Relaxed structures from a DFT study of these cases:
- tetrakis(dimethylamido)molybdenum adsorbed on a full inhibitor layer of bis(dimethylamino)dimethylsilane (bound by SiMe2(NMe2)2 + H* → SiC4H12N* + C2H7N; 1.8 per nm²) on amorphous Al2O3 with 7.2 OH per nm²
- the reaction O-H* + Mo(NMe2)4 → O-Mo(NMe2)3* + HNMe2 (Mo(NMe2)4 = tetrakis(dimethylamido)molybdenum) at a full inhibitor layer of bis(dimethylamino)dimethylsilane (bound by SiMe2(NMe2)2 + H* → SiC4H12N* + C2H7N; 1.8 per nm²) on amorphous Al2O3 with 7.2 OH per nm²
- the reaction O-[C4H12NSi]* + Mo(NMe2)4 → O-Mo(NMe2)3* + [C4H12NSi]NMe2 (Mo(NMe2)4 = tetrakis(dimethylamido)molybdenum) at a full inhibitor layer of bis(dimethylamino)dimethylsilane (bound by SiMe2(NMe2)2 + H* → SiC4H12N* + C2H7N; 1.8 per nm²) on amorphous Al2O3 with 7.2 OH per nm²
- tetrakis(dimethylamido)molybdenum adsorbed on a full inhibitor layer of bis(dimethylamino)dimethylsilane (bound by SiMe2(NMe2)2 + H* → SiC4H12N* + C2H7N; 1.8 per nm²), less one molecule per cell, on amorphous Al2O3 with 7.2 OH per nm²
- the reaction O-H* + Mo(NMe2)4 → O-Mo(NMe2)3* + HNMe2 (Mo(NMe2)4 = tetrakis(dimethylamido)molybdenum) at a full inhibitor layer of bis(dimethylamino)dimethylsilane (bound by SiMe2(NMe2)2 + H* → SiC4H12N* + C2H7N; 1.8 per nm²), less one molecule per cell, on amorphous Al2O3 with 7.2 OH per nm²
- the reaction O-[C4H12NSi]* + Mo(NMe2)4 → O-Mo(NMe2)3* + [C4H12NSi]NMe2 (Mo(NMe2)4 = tetrakis(dimethylamido)molybdenum) at a full inhibitor layer of bis(dimethylamino)dimethylsilane (bound by SiMe2(NMe2)2 + H* → SiC4H12N* + C2H7N; 1.8 per nm²), less one molecule per cell, on amorphous Al2O3 with 7.2 OH per nm²

They can include metastable forms and reference structures, such as a clean host or a free molecule. Learned potentials proposed many of the starting structures, and made any amorphous part.

A slab (Al36C14H53MoN5O61Si2), relaxed in r2SCAN+rVV10 with the first 52 atoms held:
172
Lattice="10.3634 0 0 -0.0736 10.699 0 0 0 32.5" pbc="T T F"
H 0.559 4.656 6
H 9.607 0.713 6.199
H 5.632 10.403 6.731
O 0.467 5.129 6.829
O 9.748 10.666 6.761
H 9.216 6.821 7.071
O 5.081 10.394 7.52
H 5.85 3.325 7.611
H 1.074 0.032 7.696
O 8.667 6.339 7.703
O 9.895 2.857 7.856
O 7.309 9.059 7.923
O 7.394 1.112 8.008
O 5.21 2.731 8.013
O 2.407 3.369 8.13
Al 9.449 4.684 8.081
Al 1.776 5.05 8.104
O 2.843 6.349 8.106
Al 8.641 10.293 8.097
O 1.708 0.529 8.281
Al 1.059 2.227 8.485
Al 5.694 1.061 8.626
O 7.882 4.029 8.639
O 9.609 8.793 8.656
Al 8.473 2.212 8.85
Al 5.698 9.097 8.78
Al 8.071 7.672 8.858
O 3.776 9.044 9.201
Al 3.864 3.176 9.336
O 0.419 4.942 9.326
O 9.387 0.712 9.424
Al 3.141 7.388 9.432
O 4.031 1.361 9.509
O 6.329 7.542 9.528
Al 2.936 10.63 9.5
O 5.972 10.427 9.972
Al 6.879 4.149 10.114
O 0.801 2.328 10.245
O 5.134 4.168 10.174
Al 10.305 8.272 10.16
O 1.593 7.613 10.329
O 9.011 7.104 10.36
O 7.605 2.534 10.503
O 2.728 4.054 10.619
Al 0.226 0.58 10.739
O 4.096 6.629 10.674
Al 0.954 4.024 10.781
O 1.936 10.629 10.955
O 7.274 5.504 11.122
Al 5.875 6.843 11.183
O 9.971 9.604 11.252
Al 4.009 4.947 11.604
Al 5.888 10.121 11.635
Al 8.895 5.918 11.701
O 10.061 4.544 11.955
Al 8.015 1.821 12.088
Al 1.994 7.268 12.084
O 9.734 1.319 12.228
O 6.375 8.452 12.182
O 4.393 10.538 12.479
O 6.888 0.553 12.579
O 2.481 5.652 12.577
O 5.24 5.963 12.606
O 4.523 3.559 12.737
O 0.275 7.428 12.677
Al 2.555 10.412 12.705
Al 10.108 9.135 12.899
O 2.713 8.551 13.059
O 7.638 3.133 13.171
O 2.327 1.431 13.33
O 8.631 5.899 13.52
O 0.853 10.256 13.573
Al 0.377 1.239 13.742
Al 6.013 3.351 13.744
Al 3.51 2.597 13.822
Al 9.689 4.33 13.84
Al 7.076 8.517 13.852
Al 5.357 0.25 14.016
O 8.821 8.634 13.955
O 0.383 2.944 14.281
Al 2.285 5.366 14.33
Al 5.138 6.157 14.302
O 5.097 1.925 14.478
Al 9.978 7.036 14.453
H 1.298 3.266 14.617
O 0.56 5.51 14.558
O 2.708 3.768 14.815
O 3.513 6.605 14.847
O 6.509 7.148 14.764
O 3.84 10.028 14.848
O 6.62 9.994 14.782
O 6.05 4.727 14.885
Al 2.855 8.355 14.934
O 9.359 1.041 15.021
Al 7.65 5.623 15.083
O 1.002 8.05 15.198
O 8.636 4.091 15.379
Al 8.048 10.642 15.66
H 3.798 10.195 15.805
O 8.86 6.738 15.914
Al 8.955 2.498 16.104
H 0.824 8.344 16.1
H 8.587 7.588 16.322
O 7.499 1.395 16.614
O 3.085 8.571 16.693
O 8.608 9.36 16.701
H 4.448 1.162 16.942
H 6.214 3.811 16.951
H 5.767 6.697 17.04
H 5.169 10.261 17.034
H 3.477 5.3 17.302
H 1.911 6.084 17.328
C 5.031 0.487 17.575
O 9.767 2.579 17.61
H 6.138 8.32 17.585
H 8.931 9.596 17.572
H 10.228 5.538 17.81
C 5.552 7.428 17.819
H 2.586 2.559 17.941
C 2.868 6.02 17.854
Si 3.698 7.691 17.912
C 6.399 4.026 18.003
Si 6.639 1.266 18.065
H 7.311 4.64 18.088
H 4.425 0.204 18.438
H 5.559 4.638 18.356
H 8.868 6.408 18.501
C 9.833 5.943 18.744
N 6.503 2.809 18.77
H 3.844 3.485 18.768
H 2.656 5.587 18.832
H 5.929 7.008 18.755
C 2.972 2.838 18.926
H 7.377 9.783 18.899
H 0.144 6.73 19.102
H 1.323 8.528 19.17
C 7.496 0.117 19.251
Mo 0.07 3.18 19.273
H 8.531 0.428 19.403
H 3.332 1.931 19.433
N 3.401 8.49 19.426
H 1.125 0.644 19.584
N 1.946 3.5 19.691
N 9.648 4.887 19.728
C 2.062 8.405 19.966
H 5.384 8.778 20.048
H 7.002 0.131 20.225
C 6.397 3.034 20.195
H 5.456 3.548 20.438
C 0.554 0.651 20.521
H 1.859 7.446 20.475
C 4.394 8.611 20.47
H 10.251 10.423 20.548
N 10.069 1.83 20.61
H 7.222 3.655 20.553
H 7.963 5.798 20.643
H 6.418 2.097 20.749
H 1.895 9.202 20.696
H 3.205 4.642 20.94
C 8.963 5.407 20.891
C 2.388 3.906 21.008
H 4.449 7.723 21.124
H 4.159 9.469 21.114
H 1.276 0.6 21.35
H 9.532 6.245 21.324
H 2.763 3.056 21.6
H 1.565 4.367 21.559
H 8.862 4.642 21.659
C 9.291 1.792 21.83
H 8.673 0.882 21.885
H 8.63 2.652 21.889
H 9.942 1.79 22.718

A slab (Al36C16H60MoN6O61Si2), relaxed in r2SCAN+rVV10 with the first 52 atoms held:
182
Lattice="10.3634 0 0 -0.0736 10.699 0 0 0 32.5" pbc="T T F"
H 0.559 4.656 6
H 9.607 0.713 6.199
H 5.632 10.403 6.731
O 0.467 5.129 6.829
O 9.748 10.666 6.761
H 9.216 6.821 7.071
O 5.081 10.394 7.52
H 5.85 3.325 7.611
H 1.074 0.032 7.696
O 8.667 6.339 7.703
O 9.895 2.857 7.856
O 7.309 9.059 7.923
O 7.394 1.112 8.008
O 5.21 2.731 8.013
O 2.407 3.369 8.13
Al 9.449 4.684 8.081
Al 1.776 5.05 8.104
O 2.843 6.349 8.106
Al 8.641 10.293 8.097
O 1.708 0.529 8.281
Al 1.059 2.227 8.485
Al 5.694 1.061 8.626
O 7.882 4.029 8.639
O 9.609 8.793 8.656
Al 8.473 2.212 8.85
Al 5.698 9.097 8.78
Al 8.071 7.672 8.858
O 3.776 9.044 9.201
Al 3.864 3.176 9.336
O 0.419 4.942 9.326
O 9.387 0.712 9.424
Al 3.141 7.388 9.432
O 4.031 1.361 9.509
O 6.329 7.542 9.528
Al 2.936 10.63 9.5
O 5.972 10.427 9.972
Al 6.879 4.149 10.114
O 0.801 2.328 10.245
O 5.134 4.168 10.174
Al 10.305 8.272 10.16
O 1.593 7.613 10.329
O 9.011 7.104 10.36
O 7.605 2.534 10.503
O 2.728 4.054 10.619
Al 0.226 0.58 10.739
O 4.096 6.629 10.674
Al 0.954 4.024 10.781
O 1.936 10.629 10.955
O 7.274 5.504 11.122
Al 5.875 6.843 11.183
O 9.971 9.604 11.252
Al 4.009 4.947 11.604
Al 8.874 5.928 11.7
Al 5.967 10.158 11.692
O 10.111 4.611 11.967
Al 1.96 7.221 12.043
Al 8.093 1.744 12.056
O 9.861 1.361 12.213
O 6.294 8.417 12.219
O 7.396 0.21 12.371
O 2.515 5.672 12.618
O 5.207 5.986 12.63
O 2.91 8.591 12.623
Al 2.598 10.443 12.664
O 4.491 10.57 12.678
O 4.534 3.538 12.77
O 0.366 7.539 12.769
H 3.854 8.439 12.75
Al 10.051 9.197 12.888
O 7.541 2.915 13.204
O 2.327 1.418 13.332
O 8.702 5.992 13.494
O 0.932 10.191 13.574
Al 0.455 1.246 13.717
Al 3.507 2.584 13.828
Al 5.991 3.248 13.828
Al 9.835 4.491 13.839
Al 7.082 8.601 13.862
O 8.849 8.691 14.022
O 0.387 2.987 14.268
Al 5.191 6.165 14.34
Al 2.367 5.424 14.378
Al 5.009 0.02 14.47
O 4.991 1.827 14.558
H 1.329 3.297 14.625
O 0.654 5.629 14.635
Al 10.104 7.178 14.579
O 2.668 3.77 14.768
O 6.557 7.18 14.774
O 6.588 10.073 14.806
O 9.455 0.991 14.922
O 6.1 4.719 14.875
H 1.145 9.084 14.905
Al 7.703 5.68 15.042
O 3.585 6.606 14.996
O 8.696 4.179 15.231
O 3.762 9.623 15.152
O 1.208 8.187 15.31
Al 8.136 0.029 15.638
Al 9.167 2.58 15.836
O 8.917 6.783 15.945
Al 3.028 8.185 15.874
H 8.613 7.622 16.358
O 7.733 1.586 16.535
O 8.513 9.461 16.736
H 0.445 0.584 16.908
H 4.788 2.298 16.944
H 3.616 4.176 16.897
H 2.238 5.265 17.129
H 5.009 0.563 17.18
O 10.223 2.872 17.166
H 0.213 3.763 17.203
H 1.447 9.903 17.178
H 6.21 4.361 17.297
H 9.091 9.679 17.476
C 1.189 0.161 17.58
H 2.047 0.847 17.577
C 5.169 1.548 17.635
C 2.884 4.536 17.629
H 5.647 6.832 17.557
O 3.093 7.944 17.56
H 0.508 7.95 17.638
H 7.798 5.077 17.704
H 5.902 8.549 17.84
H 2.271 3.664 17.91
Si 6.966 1.766 18.034
C 6.927 4.53 18.104
C 6.009 7.552 18.294
H 3.431 9.937 18.397
H 4.565 1.579 18.539
H 7.079 7.377 18.467
N 7.33 3.285 18.715
C 0.328 7.791 18.698
N 3.514 5.147 18.769
H 6.445 5.176 18.844
H 7.086 10.17 18.842
H 0.74 6.81 18.95
H 9.609 7.704 18.858
N 0.579 10.669 18.924
H 10.341 1.947 19.132
C 7.522 0.437 19.197
H 4.884 3.577 19.169
H 8.608 0.366 19.282
Mo 3.357 7.001 19.331
N 5.236 7.452 19.526
C 3.484 10.142 19.46
H 9.131 3.997 19.557
H 3.234 0.468 19.665
C 0.576 1.218 19.678
C 4.104 4.163 19.656
H 1.568 1.674 19.827
Si 0.922 9.201 19.768
H 4.527 10.051 19.772
C 8.19 3.515 19.857
H 3.34 3.456 20.017
H 1.291 5.012 19.955
H 7.102 0.61 20.192
N 2.67 9.17 20.213
H 8.435 2.583 20.361
H 4.548 4.654 20.523
H 7.686 4.175 20.577
H 6.159 9.058 20.593
H 0.131 1.044 20.659
H 6.944 7.485 20.741
C 5.963 7.978 20.66
C 1.446 5.37 20.975
N 2.546 6.321 21.039
H 9.208 9.227 21.052
H 0.495 5.805 21.324
C 10.262 9.133 21.329
H 1.642 4.491 21.608
H 5.418 7.785 21.581
C 2.875 9.486 21.638
H 0.025 8.159 21.81
H 3.931 9.369 21.889
H 2.596 10.527 21.852
H 0.124 9.9 22.069
H 2.29 8.835 22.276
C 2.945 6.472 22.421
H 3.779 7.16 22.521
H 3.26 5.498 22.83
H 2.127 6.828 23.071

A slab (Al36C10H42MoN4O61Si), relaxed in r2SCAN+rVV10 with the first 52 atoms held:
155
Lattice="10.3634 0 0 -0.0736 10.699 0 0 0 32.5" pbc="T T F"
H 0.559 4.656 6
H 9.607 0.713 6.199
H 5.632 10.403 6.731
O 0.467 5.129 6.829
O 9.748 10.666 6.761
H 9.216 6.821 7.071
O 5.081 10.394 7.52
H 5.85 3.325 7.611
H 1.074 0.032 7.696
O 8.667 6.339 7.703
O 9.895 2.857 7.856
O 7.309 9.059 7.923
O 7.394 1.112 8.008
O 5.21 2.731 8.013
O 2.407 3.369 8.13
Al 9.449 4.684 8.081
Al 1.776 5.05 8.104
O 2.843 6.349 8.106
Al 8.641 10.293 8.097
O 1.708 0.529 8.281
Al 1.059 2.227 8.485
Al 5.694 1.061 8.626
O 7.882 4.029 8.639
O 9.609 8.793 8.656
Al 8.473 2.212 8.85
Al 5.698 9.097 8.78
Al 8.071 7.672 8.858
O 3.776 9.044 9.201
Al 3.864 3.176 9.336
O 0.419 4.942 9.326
O 9.387 0.712 9.424
Al 3.141 7.388 9.432
O 4.031 1.361 9.509
O 6.329 7.542 9.528
Al 2.936 10.63 9.5
O 5.972 10.427 9.972
Al 6.879 4.149 10.114
O 0.801 2.328 10.245
O 5.134 4.168 10.174
Al 10.305 8.272 10.16
O 1.593 7.613 10.329
O 9.011 7.104 10.36
O 7.605 2.534 10.503
O 2.728 4.054 10.619
Al 0.226 0.58 10.739
O 4.096 6.629 10.674
Al 0.954 4.024 10.781
O 1.936 10.629 10.955
O 7.274 5.504 11.122
Al 5.875 6.843 11.183
O 9.971 9.604 11.252
Al 4.009 4.947 11.604
Al 8.877 5.924 11.703
Al 5.976 10.167 11.682
O 10.11 4.599 11.979
Al 1.95 7.211 12.037
Al 8.094 1.755 12.062
O 9.862 1.375 12.217
O 6.28 8.423 12.215
O 7.395 0.221 12.38
O 2.495 5.653 12.608
O 5.209 5.983 12.624
O 2.911 8.581 12.599
O 4.494 10.613 12.616
H 3.863 8.432 12.651
Al 2.602 10.445 12.694
O 4.51 3.555 12.796
O 0.353 7.529 12.758
Al 10.041 9.191 12.884
O 7.539 2.933 13.207
O 2.312 1.434 13.356
O 8.691 5.975 13.504
O 0.916 10.191 13.57
Al 0.438 1.235 13.733
Al 5.984 3.256 13.838
Al 3.484 2.607 13.867
Al 9.823 4.483 13.858
Al 7.064 8.598 13.861
O 8.832 8.67 14.004
O 0.371 2.973 14.336
Al 5.182 6.163 14.331
Al 5 0.063 14.399
Al 2.348 5.417 14.37
O 4.982 1.849 14.571
O 0.64 5.636 14.634
Al 10.063 7.171 14.566
H 1.301 3.286 14.698
O 2.67 3.788 14.849
O 6.539 7.181 14.773
O 6.54 10.067 14.79
O 9.417 0.962 14.918
O 6.097 4.724 14.875
O 3.555 6.638 14.92
H 1.034 9.126 14.939
O 3.64 9.731 14.956
Al 7.688 5.666 15.054
O 8.713 4.182 15.279
O 1.15 8.213 15.297
Al 8.059 0.065 15.64
Al 2.989 8.259 15.65
Al 9.159 2.553 15.84
O 8.879 6.793 15.943
H 8.555 7.628 16.344
O 7.605 1.651 16.432
O 8.406 9.498 16.757
H 4.426 1.784 17.031
O 10.156 2.542 17.245
O 3.303 8.063 17.31
H 0.406 3.255 17.428
H 9.115 9.668 17.383
H 5.113 0.213 17.457
H 4.685 3.963 17.493
H 5.67 5.426 17.468
C 5.07 1.27 17.744
H 0.084 5.905 17.798
Si 6.774 1.998 17.871
C 5.482 4.491 18.015
N 6.685 3.689 18.114
H 8.016 5.323 18.153
H 2.109 4.616 18.304
H 10.211 7.481 18.569
H 2.539 0.189 18.726
H 4.589 1.315 18.725
C 7.766 4.428 18.739
C 0.2 6.463 18.737
H 8.67 3.822 18.803
H 5.119 4.785 19.009
H 7.677 0.079 19.106
H 0.852 0.573 19.064
Mo 2.705 8.03 19.092
C 7.745 1.165 19.22
H 8.799 1.444 19.176
N 1.586 6.471 19.188
C 2.068 5.104 19.294
H 4.987 9.533 19.407
C 1.745 0.077 19.47
H 9.914 5.987 19.485
H 7.491 4.766 19.749
H 3.071 5.087 19.715
N 1.43 9.365 19.729
H 1.408 4.495 19.931
H 6.181 8.414 20.066
H 7.355 1.425 20.207
C 5.195 8.866 20.251
H 2.039 0.625 20.38
N 4.159 7.851 20.358
H 9.798 9.627 20.389
C 0.387 9.188 20.725
H 0.228 8.129 20.925
H 5.272 9.483 21.159
H 5.284 6.43 21.437
C 4.344 6.998 21.511
H 3.52 6.289 21.589
H 0.648 9.681 21.673
H 4.388 7.577 22.445

A slab (Al36C12H49MoN5O61Si), relaxed in r2SCAN+rVV10 with the first 52 atoms held:
165
Lattice="10.3634 0 0 -0.0736 10.699 0 0 0 30" pbc="T T F"
H 0.559 4.656 6
H 9.607 0.713 6.199
H 5.632 10.403 6.731
O 0.467 5.129 6.829
O 9.748 10.666 6.761
H 9.216 6.821 7.071
O 5.081 10.394 7.52
H 5.85 3.325 7.611
H 1.074 0.032 7.696
O 8.667 6.339 7.703
O 9.895 2.857 7.856
O 7.309 9.059 7.923
O 7.394 1.112 8.008
O 5.21 2.731 8.013
O 2.407 3.369 8.13
Al 9.449 4.684 8.081
Al 1.776 5.05 8.104
O 2.843 6.349 8.106
Al 8.641 10.293 8.097
O 1.708 0.529 8.281
Al 1.059 2.227 8.485
Al 5.694 1.061 8.626
O 7.882 4.029 8.639
O 9.609 8.793 8.656
Al 8.473 2.212 8.85
Al 5.698 9.097 8.78
Al 8.071 7.672 8.858
O 3.776 9.044 9.201
Al 3.864 3.176 9.336
O 0.419 4.942 9.326
O 9.387 0.712 9.424
Al 3.141 7.388 9.432
O 4.031 1.361 9.509
O 6.329 7.542 9.528
Al 2.936 10.63 9.5
O 5.972 10.427 9.972
Al 6.879 4.149 10.114
O 0.801 2.328 10.245
O 5.134 4.168 10.174
Al 10.305 8.272 10.16
O 1.593 7.613 10.329
O 9.011 7.104 10.36
O 7.605 2.534 10.503
O 2.728 4.054 10.619
Al 0.226 0.58 10.739
O 4.096 6.629 10.674
Al 0.954 4.024 10.781
O 1.936 10.629 10.955
O 7.274 5.504 11.122
Al 5.875 6.843 11.183
O 9.971 9.604 11.252
Al 4.009 4.947 11.604
Al 5.951 10.109 11.646
Al 8.876 5.944 11.701
O 10.04 4.556 11.934
Al 8.054 1.804 12.064
Al 1.975 7.285 12.095
O 9.777 1.327 12.216
O 6.388 8.4 12.178
O 4.42 10.519 12.453
O 7.01 0.498 12.555
O 2.469 5.66 12.568
O 5.236 5.962 12.629
O 4.539 3.537 12.723
O 0.26 7.506 12.729
Al 2.574 10.379 12.714
Al 10.058 9.191 12.919
O 2.752 8.52 13.07
O 7.677 3.091 13.193
O 2.323 1.448 13.304
O 8.656 6.032 13.49
O 0.895 10.238 13.547
Al 0.449 1.235 13.7
Al 6.031 3.336 13.727
Al 3.508 2.604 13.804
Al 9.613 4.402 13.781
Al 7.012 8.399 13.869
O 8.718 8.929 14.037
Al 5.215 0.163 14.055
O 0.291 2.947 14.291
Al 2.296 5.366 14.315
Al 5.153 6.098 14.339
O 5.083 1.88 14.477
O 0.57 5.476 14.522
Al 10 6.978 14.454
H 1.191 3.291 14.614
O 6.44 9.87 14.727
O 2.693 3.758 14.801
O 3.642 10.093 14.828
O 6.004 4.645 14.914
O 3.516 6.589 14.882
O 6.5 7.084 14.901
O 9.485 0.92 14.958
Al 2.836 8.35 14.961
O 0.991 8.023 15.21
O 8.64 4.145 15.307
Al 8.087 10.455 15.31
Al 7.55 5.564 15.566
Al 8.893 2.455 15.749
H 3.433 10.593 15.71
H 6.482 1.633 15.934
O 7.408 1.381 16.025
O 8.951 6.802 15.957
H 0.896 8.091 16.169
H 1.641 1.7 16.343
H 8.692 7.672 16.339
H 1.158 0.004 16.571
H 0.818 4.455 16.718
O 8.474 9.447 16.705
O 2.95 8.493 16.762
H 3.764 2.46 16.937
C 1.728 0.83 17.002
N 3.137 0.468 17.157
H 5.344 4.154 17.254
H 1.981 5.666 17.303
O 9.357 2.796 17.427
H 5.486 6.583 17.36
H 6.797 3.168 17.481
N 7.156 5.259 17.474
H 5.774 9.548 17.451
H 8.01 9.648 17.519
H 4.976 1.376 17.638
C 3.913 1.616 17.617
C 1.431 4.746 17.566
H 2.184 3.965 17.747
C 6.306 4.094 17.776
H 7.018 7.344 17.813
C 6.415 6.445 17.934
Si 3.348 9.566 17.887
H 1.264 1.11 17.957
H 9.213 2.067 18.036
C 5.153 9.52 18.351
H 3.617 1.943 18.626
H 0.029 7.36 18.619
Mo 9.037 4.766 18.695
N 0.598 4.953 18.727
H 6.1 4.039 18.855
H 5.366 8.587 18.874
H 6.134 6.353 18.987
H 9.05 8.432 19.032
H 5.438 10.341 19.013
H 1.232 9.545 19.178
C 9.657 7.59 19.389
C 2.292 9.432 19.416
H 0.346 2.448 19.583
H 2.025 6.185 19.689
N 8.822 6.43 19.683
C 1.394 5.307 19.889
H 2.417 8.469 19.916
H 9.42 1.35 20.146
N 8.931 3.433 20.122
H 2.557 10.215 20.133
H 2.07 4.482 20.157
C 9.884 2.343 20.286
H 10.182 7.931 20.292
H 7.365 7.715 20.524
H 0.751 5.519 20.743
C 7.919 6.794 20.758
H 7.147 4.086 21.015
H 7.197 6.006 20.955
C 7.985 3.424 21.217
H 10.299 2.348 21.303
H 7.575 2.414 21.362
H 8.482 6.988 21.683
H 8.448 3.725 22.17

A slab (Al36C12H49MoN5O61Si), relaxed in r2SCAN+rVV10 with the first 52 atoms held:
165
Lattice="10.3634 0 0 -0.0736 10.699 0 0 0 30" pbc="T T F"
H 0.559 4.656 6
H 9.607 0.713 6.199
H 5.632 10.403 6.731
O 0.467 5.129 6.829
O 9.748 10.666 6.761
H 9.216 6.821 7.071
O 5.081 10.394 7.52
H 5.85 3.325 7.611
H 1.074 0.032 7.696
O 8.667 6.339 7.703
O 9.895 2.857 7.856
O 7.309 9.059 7.923
O 7.394 1.112 8.008
O 5.21 2.731 8.013
O 2.407 3.369 8.13
Al 9.449 4.684 8.081
Al 1.776 5.05 8.104
O 2.843 6.349 8.106
Al 8.641 10.293 8.097
O 1.708 0.529 8.281
Al 1.059 2.227 8.485
Al 5.694 1.061 8.626
O 7.882 4.029 8.639
O 9.609 8.793 8.656
Al 8.473 2.212 8.85
Al 5.698 9.097 8.78
Al 8.071 7.672 8.858
O 3.776 9.044 9.201
Al 3.864 3.176 9.336
O 0.419 4.942 9.326
O 9.387 0.712 9.424
Al 3.141 7.388 9.432
O 4.031 1.361 9.509
O 6.329 7.542 9.528
Al 2.936 10.63 9.5
O 5.972 10.427 9.972
Al 6.879 4.149 10.114
O 0.801 2.328 10.245
O 5.134 4.168 10.174
Al 10.305 8.272 10.16
O 1.593 7.613 10.329
O 9.011 7.104 10.36
O 7.605 2.534 10.503
O 2.728 4.054 10.619
Al 0.226 0.58 10.739
O 4.096 6.629 10.674
Al 0.954 4.024 10.781
O 1.936 10.629 10.955
O 7.274 5.504 11.122
Al 5.875 6.843 11.183
O 9.971 9.604 11.252
Al 4.009 4.947 11.604
Al 5.882 10.126 11.643
Al 8.893 5.925 11.705
O 10.061 4.542 11.956
Al 8.009 1.813 12.09
Al 1.991 7.277 12.079
O 9.732 1.313 12.211
O 6.355 8.449 12.192
O 4.377 10.544 12.496
O 6.888 0.547 12.575
O 2.476 5.65 12.562
O 5.238 5.968 12.617
O 0.273 7.433 12.659
Al 2.541 10.385 12.695
O 4.506 3.589 12.798
Al 10.088 9.139 12.897
O 2.74 8.529 13.07
O 7.623 3.103 13.201
O 2.288 1.433 13.306
O 8.615 5.916 13.512
O 0.88 10.23 13.536
Al 0.367 1.216 13.728
Al 3.501 2.546 13.773
Al 6.017 3.323 13.816
Al 9.686 4.333 13.831
Al 7.06 8.508 13.867
O 8.805 8.611 13.936
Al 5.301 0.203 14.06
Al 2.256 5.408 14.297
Al 5.146 6.144 14.32
O 0.203 2.874 14.396
Al 9.952 7.038 14.426
O 5.036 1.896 14.5
O 0.551 5.509 14.524
H 1.615 3.344 14.82
O 2.576 3.714 14.772
O 6.495 7.148 14.812
O 6.586 9.983 14.785
O 6.04 4.714 14.928
O 3.507 6.557 14.865
O 3.832 9.982 14.926
O 9.427 0.823 14.981
Al 2.841 8.343 14.955
Al 7.652 5.634 15.125
O 0.987 8.021 15.164
O 8.657 4.168 15.38
Al 7.99 10.668 15.675
Al 9.21 2.516 15.785
O 8.876 6.784 15.917
H 3.83 10.319 15.89
H 0.94 8.03 16.131
O 7.58 1.625 16.273
H 8.564 7.635 16.295
O 2.863 8.371 16.743
H 2.589 1.698 16.791
O 8.321 9.386 16.801
H 1.732 0.145 16.903
H 7.093 1.943 17.038
H 0.528 4.795 16.962
O 10.061 2.528 17.32
H 2.188 4.263 17.336
C 2.473 0.787 17.392
H 5.974 8.649 17.434
N 3.751 0.085 17.497
H 0.24 1.767 17.526
H 4.881 1.851 17.475
H 8.907 9.537 17.544
H 6.802 5.288 17.62
C 1.334 4.869 17.687
H 1.681 5.916 17.716
H 8.513 5.671 17.947
Si 3.58 9.076 17.993
H 5.717 0.43 18.149
C 4.759 0.951 18.089
C 5.306 8.453 18.277
H 2.084 1.096 18.376
C 7.605 5.257 18.385
H 5.248 7.367 18.402
H 8.751 0.747 18.473
N 7.838 3.902 18.829
H 10.178 10.545 18.84
H 5.785 3.428 18.966
N 0.881 4.466 19
H 4.485 1.28 19.102
H 7.268 5.921 19.199
H 5.773 8.858 19.179
C 9.412 0.427 19.277
H 1.516 9.194 19.377
C 2.556 8.898 19.537
C 6.701 3.397 19.576
Mo 9.64 3.483 19.552
H 2.85 4.07 19.679
H 6.874 2.362 19.886
H 2.55 7.858 19.871
H 8.782 10.423 19.917
N 9.84 1.578 20.04
C 1.95 4.637 19.971
H 2.251 5.692 20.052
H 2.953 9.504 20.357
H 6.5 3.993 20.482
H 9.939 6.185 20.665
H 1.136 0.571 20.897
H 1.639 4.3 20.961
C 0.249 1.151 21.196
N 9.4 4.262 21.318
C 9.55 5.692 21.557
H 0.589 2.013 21.769
H 8.596 6.163 21.831
H 10.024 0.505 21.866
H 8.643 2.564 22.293
H 10.25 5.879 22.386
C 8.862 3.61 22.501
H 7.937 4.096 22.842
H 9.573 3.656 23.34
